Relaxed crystal structures

AsSeS (C2/m), relaxed in r2SCAN+D4:
{"group": "C2/m", "cell": {"a": 10.675, "b": 3.781, "c": 8.682, "beta": 128.69}, "sites": [["As", "4i", 0.236, 0, 0.1702], ["Se", "4i", 0.4334, 0, 0.1245], ["S", "4i", 0.1197, 0, 0.5646]]}

Li2ZrS3 (C2/m), relaxed in r2SCAN+D4:
{"group": "C2/m", "cell": {"a": 6.398, "b": 11.074, "c": 6.402, "beta": 109.57}, "sites": [["Li", "2a", 0, 0, 0], ["Li", "2d", 0, 0.5, 0.5], ["Li", "4g", 0, 0.3337, 0], ["Zr", "4h", 0, 0.167, 0.5], ["S", "4i", 0.2365, 0, 0.7453], ["S", "8j", 0.2468, 0.1721, 0.2577]]}

CuAlGeS4 (I-4), relaxed in r2SCAN+D4:
{"group": "I-4", "cell": {"a": 5.296, "c": 10.012}, "sites": [["Cu", "2a", 0, 0, 0], ["Al", "2b", 0, 0, 0.5], ["Ge", "2c", 0, 0.5, 0.25], ["S", "8g", 0.2477, 0.2477, 0.371]]}

CuAlGeS4 (I-4), relaxed in r2SCAN+D4:
{"group": "I-4", "cell": {"a": 5.223, "c": 10.137}, "sites": [["Cu", "2a", 0, 0, 0], ["Ge", "2b", 0, 0, 0.5], ["Al", "2c", 0, 0.5, 0.25], ["S", "8g", 0.2519, 0.2375, 0.3706]]}

CuHg2BS4 (I-4), relaxed in r2SCAN+D4:
{"group": "I-4", "cell": {"a": 5.476, "c": 10.136}, "sites": [["Cu", "2a", 0, 0, 0], ["Hg", "2b", 0, 0, 0.5], ["Hg", "2c", 0, 0.5, 0.25], ["B", "2d", 0, 0.5, 0.75], ["S", "8g", 0.1787, 0.2791, 0.864]]}

AgPS (Pnma), relaxed in r2SCAN+D4:
{"group": "Pnma", "cell": {"a": 11.946, "b": 3.514, "c": 5.846}, "sites": [["Ag", "4c", 0.1465, 0.25, 0.0911], ["P", "4c", 0.0012, 0.25, 0.3736], ["S", "4c", 0.3419, 0.25, 0.2659]]}

Li5BiS4 (Immm), relaxed in r2SCAN+D4:
{"group": "Immm", "cell": {"a": 3.924, "b": 7.2, "c": 13.352}, "sites": [["Li", "2a", 0, 0, 0], ["Li", "8l", 0, 0.2095, 0.3209], ["Bi", "2d", 0.5, 0, 0.5], ["S", "4h", 0, 0.274, 0.5], ["S", "4j", 0.5, 0, 0.2856]]}

Li5BiS4 (P2/m), relaxed in r2SCAN+D4:
{"group": "P2/m", "cell": {"a": 6.496, "b": 4.007, "c": 6.878, "beta": 90.49}, "sites": [["Li", "1a", 0, 0, 0], ["Li", "2m", 0.3724, 0, 0.6763], ["Li", "2n", 0.368, 0.5, 0.1578], ["Bi", "1f", 0, 0.5, 0.5], ["S", "2m", 0.2479, 0, 0.3309], ["S", "2n", 0.2523, 0.5, 0.8311]]}

CuHg2BS4 (I-42m), relaxed in r2SCAN+D4:
{"group": "I-42m", "cell": {"a": 5.28, "c": 11.034}, "sites": [["B", "2a", 0, 0, 0], ["Cu", "2b", 0, 0, 0.5], ["Hg", "4d", 0, 0.5, 0.25], ["S", "8i", 0.2194, 0.2194, 0.0953]]}
